Relaxed point defects in HfZr5N4 (C2/m)

Each is one defect in a periodic cell, named by the atoms that it adds and removes. Nearby atoms may have rearranged, and its site needn't be the most stable one. Unless it was free, the lattice is the bulk crystal's, which may come from another functional.

One interstitial Be atom (BeHf8N32Zr40), relaxed in r2SCAN with the lattice free:
81
Lattice="14.0328 0 0.0028 -12.521 -6.5286 -6.3659 -12.521 6.5286 -6.3659" pbc="T T T"
N -22.894 0.014 -12.246
Zr -20.586 -0.005 -11.767
N -18.336 0.007 -11.178
Zr -9.258 -1.623 -10.749
Zr -16.129 0.02 -10.687
Zr -9.17 1.638 -10.695
Be -7.016 -1.623 -10.045
Zr -11.799 0.012 -9.561
Zr -18.743 -1.623 -9.545
Zr -18.761 1.658 -9.547
Zr -7.325 -3.266 -8.367
Zr -14.386 -1.623 -8.414
Zr -7.325 0.02 -8.367
Zr -14.399 1.636 -8.425
Zr -7.351 3.27 -8.434
N -12.179 -4.883 -7.929
N -5.124 -3.259 -7.893
N -12.179 -1.623 -7.923
N -5.124 0.013 -7.893
N -12.179 1.637 -7.929
N -5.144 3.268 -7.913
N -12.194 4.906 -7.934
Zr -9.953 -4.888 -7.361
Zr -9.953 1.643 -7.361
Zr -2.929 3.272 -7.351
Zr -9.965 4.906 -7.387
Zr -2.923 -3.259 -7.34
Zr -9.959 -1.623 -7.347
Zr -2.923 0.013 -7.34
N -7.681 -4.888 -6.879
N -0.658 -3.253 -6.887
N -7.67 -1.623 -6.86
N -0.658 0.007 -6.887
N -7.681 1.642 -6.879
N -0.674 3.27 -6.893
N -7.674 4.906 -6.895
Hf -5.495 -4.892 -6.353
Hf -12.522 -3.254 -6.376
Hf -12.522 0.008 -6.376
Hf -5.495 1.646 -6.353
Hf -12.549 3.266 -6.399
Hf -5.488 4.906 -6.385
Hf -5.493 -1.623 -6.333
N -3.321 -4.888 -5.85
N -10.351 -3.255 -5.858
N -3.319 -1.623 -5.852
N -10.351 0.009 -5.858
N -3.321 1.642 -5.85
N -10.373 3.269 -5.88
N -3.335 4.906 -5.849
Zr -1.054 -4.882 -5.391
Zr -8.079 -3.261 -5.358
Zr -1.054 -1.623 -5.383
Zr -8.079 0.016 -5.358
Zr -1.054 1.636 -5.391
Zr -8.065 3.287 -5.401
Zr -1.073 4.906 -5.403
N 1.154 -4.886 -4.829
N -5.837 -3.26 -4.806
N 1.159 -1.623 -4.826
N -5.837 0.015 -4.806
N 1.154 1.64 -4.829
N -5.815 3.276 -4.812
N 1.095 4.906 -4.843
Zr -3.616 -3.253 -4.315
Zr 3.362 -1.623 -4.314
Zr -3.616 0.007 -4.315
Zr 3.351 1.645 -4.329
Zr -3.608 3.262 -4.321
Zr 0.739 -3.254 -3.194
Zr -6.237 -1.623 -3.181
Zr 0.739 0.008 -3.194
Zr -6.24 1.624 -3.181
Zr 0.722 3.271 -3.195
Zr -1.882 -1.623 -2.066
Zr 5.17 0.013 -2.068
Zr -1.878 1.646 -2.059
N 7.377 0.014 -1.548
Zr 9.592 0.01 -0.985
N 11.847 0.013 -0.528
Hf -0.028 0.016 -0.033
